Computed properties of ScPoBr (Pmmn)

The starting structure is a guess, made by putting other elements into another crystal's structure, with its cell estimated from like compounds, by learned potentials and a fit to DFT's volumes.

Structure relaxed by HSE06+D3 in the program VASP. Relaxed separately: r2SCAN+D3(BJ) (our DFT code) and the machine-learned potential PET-MAD-S 1.6+D3(BJ).

Computing times, on virtual CPUs of a shared AMD EPYC server
Method | k-points | One run
HSE06+D3 (VASP) | 4×3×2 | not given
r2SCAN+D3(BJ) (our DFT code) | 7×5×4 | 71 s on 1 CPU
r2SCAN+D3(BJ)-ATM (our DFT code) | 7×5×4 | 46 s on 1 CPU
HSEsol (VASP) | 4×3×2 | not given
PET-MAD-S 1.6+D3(BJ) | n/a | under 1 s on 1 CPU
One run is the wall time to compute the 6-atom cell from scratch, at fixed geometry with those k-points, plus any analysis of its bands, orbitals and charges, which differs between methods. Semilocal runs correct the energies, forces and stresses of HSE06+D3 (VASP) and HSEsol (VASP) for a coarse k-mesh, and a single run's time leaves them out.

The formation energy's elemental references include the Br2 molecule. Spin-orbit coupling splits the 6p bands of Po by 2 eV or more, so the gaps, masses and densities of states of a method without it are rough. HSE06+D3 (VASP): In tests on layered crystals, this functional mostly had a layer's own lattice within 1%, but put the layers 2 to 3% too far apart. The HSE06+D3 k-mesh is coarse, which can put its gap about 0.05 eV off.

Property | HSE06+D3 | r2SCAN+D3(BJ) | PET-MAD-S 1.6+D3(BJ)
Band gap (eV) | 0.81 | 0.40 | n/a
Formation energy (eV/atom) | n/a | −1.566 | −1.541
Volume per atom (Å³) | 31.69 | 31.66 | 31.45
Bulk modulus (GPa) | n/a | n/a | 23

In HSE06+D3 the gap is indirect; the valence edge is mainly Po p and Sc d. Local-orbital LDA in the program CP2K disagrees on the band gap, giving 0.05 eV. BEEF-vdW in the program VASP disagrees on the volume per atom, giving 34.50 Å³.

At 0 K, rVV10 in our DFT code finds almost no stiffness against one strain, though BEEF-vdW in the program VASP finds no imaginary vibration at the zone centre.

The crystal is orthorhombic (Pmmn). Its primitive cell in JSON:
{"lattice_angstrom": [[3.9809, 0.0, 0.0], [0.0, 5.9685, 0.0], [0.0, 0.0, 8.0039]], "species": ["Sc", "Sc", "Br", "Br", "Po", "Po"], "fractional": [[0.0, 0.0, 0.139], [0.5, 0.5, 0.861], [0.0, 0.5, 0.639], [0.5, 0.0, 0.361], [0.0, 0.5, 0.1386], [0.5, 0.0, 0.8614]]}